Relaxed structures from a DFT study of interstitial H near the interface of SiO2 on Si(001) under 1.5% biaxial compression

They can include metastable forms and reference structures, such as a clean host or a free molecule. Learned potentials proposed many of the starting structures, and made any amorphous part.

A periodic cell (H13O138Si266, charge -1), relaxed in HSE06:
417
Lattice="10.7253 10.7253 0 -10.7253 10.7253 0 0.5164 0.1638 30.357" pbc="T T T"
O -7.941 8.062 0.16
O 2.785 8.06 0.161
O -2.527 2.664 0.257
O -2.53 13.389 0.259
Si 1.638 6.977 0.624
Si -6.828 9.175 0.639
Si 3.898 9.172 0.641
Si -6.358 14.763 0.628
Si 4.366 14.763 0.625
Si 1.637 17.704 0.623
Si 1.278 1.285 0.733
Si 1.276 12.009 0.731
Si -1.415 3.725 0.839
Si -3.384 7.25 0.803
Si -1.715 8.957 0.786
Si -3.575 12.241 0.801
Si 7.153 12.242 0.8
Si -1.418 14.451 0.841
Si -3.384 17.975 0.814
Si -1.714 19.683 0.795
Si 2.795 5.314 1.869
Si 2.794 16.038 1.866
Si -2.512 5.432 2.011
Si -5.223 8.082 1.985
Si 0.102 8.079 2.006
Si 5.499 8.083 1.993
Si -7.924 10.761 1.993
Si 2.8 10.761 1.99
Si -2.512 16.154 2.021
Si 0.105 18.802 2.011
Si -5.125 13.443 2.087
Si 5.598 13.442 2.083
Si 0.052 2.581 2.211
Si -2.534 10.672 2.15
Si 8.19 10.676 2.155
Si 0.052 13.306 2.209
Si -6.56 6.649 3.295
Si 4.161 6.648 3.305
Si 1.485 4.023 3.364
Si -3.839 4.097 3.434
Si -1.144 6.686 3.427
Si -9.275 9.427 3.384
Si 1.448 9.425 3.38
Si -6.556 12.089 3.374
Si 4.17 12.087 3.371
Si 1.483 14.75 3.362
Si -3.839 14.818 3.446
Si -1.141 17.411 3.432
Si -3.983 9.416 3.464
Si 6.742 9.419 3.468
Si -1.228 11.972 3.569
Si 9.499 11.976 3.574
Si -7.901 8.024 4.681
Si 2.816 8.029 4.685
Si -2.555 2.702 4.814
Si 0.175 5.347 4.796
Si -5.244 5.384 4.775
Si -2.561 8.039 4.752
Si -5.272 10.767 4.828
Si 5.445 10.764 4.828
Si -7.9 13.423 4.759
Si -2.549 13.417 4.819
Si 2.82 13.417 4.752
Si -5.235 16.117 4.782
Si 0.174 16.066 4.797
Si -2.562 18.764 4.753
Si -10.567 10.678 4.877
Si 0.16 10.679 4.872
Si 1.511 6.712 6.132
Si -6.611 9.369 6.129
Si 4.121 9.353 6.131
Si -6.564 14.762 6.149
Si 4.155 14.756 6.142
Si 1.515 17.438 6.122
Si -1.178 4.01 6.167
Si -3.894 6.715 6.152
Si -1.23 9.35 6.179
Si -9.233 12.08 6.165
Si -3.909 12.098 6.182
Si 1.491 12.077 6.166
Si 6.815 12.103 6.17
Si -1.192 14.741 6.168
Si -3.887 17.447 6.163
Si -1.231 20.074 6.183
Si -2.545 5.353 7.511
Si 2.833 5.384 7.535
Si 0.138 8.018 7.518
Si -5.246 8.06 7.518
Si 5.497 8.063 7.536
Si -7.921 10.718 7.53
Si -2.556 10.734 7.532
Si 2.806 10.708 7.518
Si 8.174 10.759 7.521
Si -5.232 13.437 7.548
Si 0.138 13.399 7.542
Si 5.483 13.429 7.538
Si -2.539 16.096 7.527
Si 2.826 16.1 7.526
Si 0.162 18.749 7.509
Si 0.146 2.672 7.553
Si 1.496 4.02 8.895
Si -1.194 6.677 8.885
Si 4.171 6.72 8.921
Si -3.915 9.406 8.898
Si 1.456 9.377 8.894
Si 6.793 9.471 8.875
Si -6.583 12.08 8.877
Si -1.215 12.066 8.922
Si 4.133 12.075 8.875
Si 9.52 12.06 8.926
Si 1.49 14.74 8.894
Si -3.873 14.765 8.912
Si 6.847 14.751 8.906
Si -1.134 17.385 8.863
Si 4.158 17.441 8.915
Si 1.45 20.113 8.899
H -3.756 17.577 9.04
Si -2.755 18.562 10.03
Si -2.56 8.026 10.218
Si 0.144 5.337 10.263
Si 2.799 8.053 10.281
Si 0.127 10.71 10.279
Si -5.258 10.768 10.263
Si 5.465 10.791 10.267
Si -7.908 13.396 10.279
Si -2.562 13.41 10.301
Si 2.827 13.408 10.267
Si 8.166 13.404 10.301
Si -5.202 16.103 10.281
Si 0.164 16.063 10.268
Si 5.514 16.093 10.277
Si 2.792 18.781 10.282
Si 0.083 21.392 10.301
Si 9.368 9.241 11.499
Si -3.864 6.708 11.642
Si 1.484 6.662 11.643
Si -6.601 9.44 11.632
Si -1.249 9.351 11.605
Si 4.136 9.437 11.63
Si -9.257 12.033 11.613
Si 1.492 12.057 11.628
Si -6.547 14.742 11.638
Si 4.18 14.745 11.649
Si -1.19 4.018 11.656
Si -3.954 12.102 11.674
Si 6.779 12.098 11.684
Si -1.193 14.755 11.656
Si -3.887 17.407 11.701
Si 1.48 17.395 11.655
Si -5.229 8.095 12.94
Si 8.108 10.631 12.91
Si -2.639 10.669 12.947
Si 0.025 18.709 12.921
Si 0.163 2.65 12.988
Si 2.869 5.349 13.028
Si -2.529 5.363 13.035
Si 0.062 7.962 12.955
Si 5.491 8.094 12.964
Si 0.163 13.391 12.988
Si 2.872 16.087 13.031
Si -7.93 10.755 13.059
Si 2.811 10.756 13.059
Si -5.265 13.454 13.12
Si 5.473 13.456 13.121
Si -2.527 16.082 13.063
Si -1.274 12.015 14.215
Si 9.442 11.995 14.196
Si 1.393 20.011 14.234
Si 1.41 9.297 14.252
Si 4.227 17.507 14.35
Si 1.536 3.973 14.369
Si 4.213 6.779 14.354
Si -3.949 9.372 14.406
Si 6.783 9.382 14.402
Si 1.541 14.706 14.372
Si -1.22 6.686 14.459
Si -6.604 12.094 14.513
Si 4.127 12.101 14.516
Si -3.869 14.813 14.48
Si 6.86 14.826 14.473
Si -1.211 17.421 14.457
Si 0 10.587 15.542
Si 10.723 10.582 15.534
Si 2.768 18.789 15.647
Si 0.204 5.311 15.721
Si 2.768 8.06 15.665
Si -2.494 13.348 15.683
Si 8.235 13.346 15.661
Si 0.207 16.045 15.72
Si -5.023 5.681 15.812
Si 5.696 5.677 15.81
Si -2.599 8.053 15.808
Si 8.126 8.055 15.804
Si -5.246 10.725 15.835
Si 5.485 10.728 15.833
Si 2.991 2.902 15.913
Si 2.994 13.633 15.915
O -9.668 11.588 16.276
O 1.062 11.59 16.282
Si -0.794 3.603 16.916
Si -0.788 14.336 16.92
Si 4.166 4.543 17.019
Si 1.76 6.469 17.028
Si 4.168 15.274 17.02
Si 1.766 17.2 17.021
Si -6.816 9.491 17.067
Si 3.916 9.496 17.07
Si -1.456 9.597 17.069
Si 9.266 9.601 17.065
Si -3.592 11.853 17.094
Si 7.134 11.861 17.086
Si 0.794 1.987 17.41
O 2.311 2.572 17.428
Si 0.798 12.717 17.413
O 2.314 13.302 17.431
Si -3.923 7.026 17.461
Si 6.803 7.024 17.455
O 2.973 5.523 17.573
O -2.513 10.731 17.607
O 8.216 10.743 17.6
O 2.979 16.259 17.573
H -7.729 10.432 17.766
H 3.002 10.436 17.771
H -1.212 3.992 18.27
O -5.793 14.678 18.325
H -1.195 14.727 18.277
O 4.934 14.687 18.326
O 1.092 17.851 18.348
O 1.092 7.111 18.361
O -0.878 8.861 18.414
O -4.097 12.664 18.416
O 6.632 12.673 18.409
O -0.885 19.593 18.415
Si -5.472 8.407 18.594
Si 5.259 8.407 18.593
O 0.255 1.235 18.737
O 0.255 11.963 18.738
O -3.27 4.369 19.144
Si -0.236 7.559 19.134
Si -4.524 14.065 19.088
Si 6.201 14.068 19.088
O -3.268 15.091 19.135
O -1.275 17.042 19.148
Si -0.237 18.29 19.127
O -1.277 6.314 19.154
Si -2.851 5.931 19.341
Si -2.849 16.654 19.334
O -4.871 9.683 19.463
O 5.862 9.679 19.465
O -6.075 7.391 19.747
O 4.649 7.391 19.744
Si -0.019 1.245 20.321
Si -0.021 11.971 20.322
O 0.202 7.991 20.627
O -5 13.807 20.593
O 5.722 13.802 20.592
O 0.204 18.717 20.621
O -1.597 11.903 20.728
O 9.131 11.904 20.73
O 0.594 2.61 20.886
O -3.106 6.252 20.93
Si -5.22 10.256 20.939
Si 5.509 10.253 20.94
O -10.045 10.634 20.917
O 0.678 10.634 20.917
O 0.59 13.336 20.889
O -3.103 16.97 20.925
O -6.224 11.516 20.972
O 4.502 11.51 20.972
O 3.159 2.992 21.281
Si 4.458 7.531 21.349
O 3.156 13.71 21.281
Si -6.269 7.534 21.352
Si 4.601 13.049 21.461
Si -6.123 13.054 21.461
Si 0.045 9.293 21.562
O -3.856 10.752 21.62
O 6.872 10.753 21.622
Si 0.046 20.017 21.559
O 2.945 7.134 21.731
O 2.944 17.859 21.731
Si 1.676 3.303 21.844
O 1.436 4.914 21.769
O -5.937 9.063 21.766
O 4.795 9.059 21.767
O -1.547 9.517 21.783
O 9.18 9.516 21.78
Si -2.29 10.949 21.848
Si 8.438 10.949 21.848
Si 1.675 14.026 21.846
O 1.437 15.638 21.768
O -5.298 6.568 22.196
O 5.428 6.561 22.19
Si -3.796 6.022 22.38
Si -3.793 16.743 22.376
Si 2.248 6.001 22.638
Si 2.248 16.725 22.638
O -3.817 4.468 22.843
O -3.812 15.191 22.844
O 0.77 9.077 22.974
O -5.604 13.197 22.99
O 5.121 13.195 22.989
O 0.771 19.797 22.971
O 1.423 2.692 23.315
O -2.082 11.571 23.317
O 8.647 11.567 23.319
O 1.422 13.417 23.317
O 3.39 5.164 23.415
O 3.391 15.887 23.414
O -3.09 6.856 23.577
O -3.089 17.581 23.573
O 1.33 6.667 23.777
Si -4.598 14.159 23.819
Si 6.126 14.158 23.818
O 1.331 17.39 23.779
H 1.868 3.069 24.077
H 1.865 13.797 24.08
Si 0.657 8.063 24.216
Si 0.657 18.786 24.215
O -0.868 7.759 24.56
O -0.869 18.481 24.557
O -3.589 13.231 24.658
O 7.139 13.232 24.654
Si -2.74 11.866 24.753
Si 7.987 11.866 24.753
Si 3.858 5.016 24.942
Si -2.272 7.115 24.947
O -5.437 15.011 24.909
O 5.287 15.007 24.91
Si 3.858 15.74 24.94
Si -2.274 17.84 24.944
O -3.685 10.624 25.211
O 7.038 10.626 25.21
O 1.364 8.719 25.485
O 1.362 19.444 25.484
O 2.717 4.078 25.613
O 3.973 6.451 25.649
O 2.714 14.807 25.614
O 3.975 17.177 25.644
O -2.077 5.715 25.75
O -2.082 16.441 25.749
O -1.531 12.084 25.797
O 9.193 12.085 25.799
O -2.973 8.18 25.945
O 7.752 8.181 25.94
O -5.459 8.74 26.066
O 5.266 8.74 26.066
Si -3.986 9.402 26.232
Si 6.739 9.403 26.231
H -7.88 10.561 26.343
H 2.849 10.562 26.341
O 0.739 2.606 26.484
O 0.738 13.333 26.484
Si -6.322 7.545 26.753
Si 4.404 7.546 26.755
Si -8.641 9.381 26.762
Si 2.087 9.384 26.762
Si -0.759 2.174 26.947
Si 2.015 3.477 26.935
Si -0.76 12.901 26.946
Si 2.015 14.203 26.935
Si -1.885 5.134 27.248
Si -1.886 15.86 27.247
O -1.558 3.547 27.256
O -1.561 14.273 27.254
O 3.087 8.246 27.368
O 3.085 18.969 27.366
O -3.862 9.994 27.74
O 6.864 9.993 27.739
O -7.649 13.246 27.676
O 3.076 13.244 27.672
O -5.517 14.819 27.732
O 5.208 14.817 27.731
O 1.634 4.697 27.909
O -5.476 6.759 27.889
O 5.25 6.761 27.892
O 0.987 9.821 27.856
O 1.635 15.42 27.914
O 0.984 20.54 27.858
O -0.67 5.95 27.965
O -0.668 16.675 27.96
O -3.242 5.365 28.078
O -5.375 12.13 28.053
O 5.349 12.127 28.055
O -3.241 16.092 28.081
O -0.626 11.904 28.214
O 10.101 11.902 28.215
Si -6.202 13.479 28.344
Si 4.523 13.477 28.342
Si -4.806 16.113 28.424
Si 5.918 16.111 28.421
Si -4.628 10.915 28.827
Si 6.099 10.913 28.828
Si 0.577 5.444 28.872
Si 0.078 10.62 28.918
Si 10.804 10.618 28.921
Si 0.575 16.169 28.873
O 1.359 6.626 29.634
O -0.994 9.592 29.564
O 9.733 9.593 29.572
O -5.696 10.007 29.632
O 5.033 10.003 29.634
O 1.357 17.353 29.634
H -3.143 7.171 29.728
H -3.141 17.897 29.739
O -3.594 11.593 29.85
O 7.134 11.592 29.849
O -0.003 4.382 29.929
O -6.339 13.763 29.929
O 4.383 13.764 29.927
O -0.009 15.111 29.93
O -5.018 15.996 30.031
O 5.708 15.995 30.028
H 2.334 2.429 30.148
H 2.331 13.15 30.143
O -9.774 11.102 30.183
O 0.945 11.1 30.185
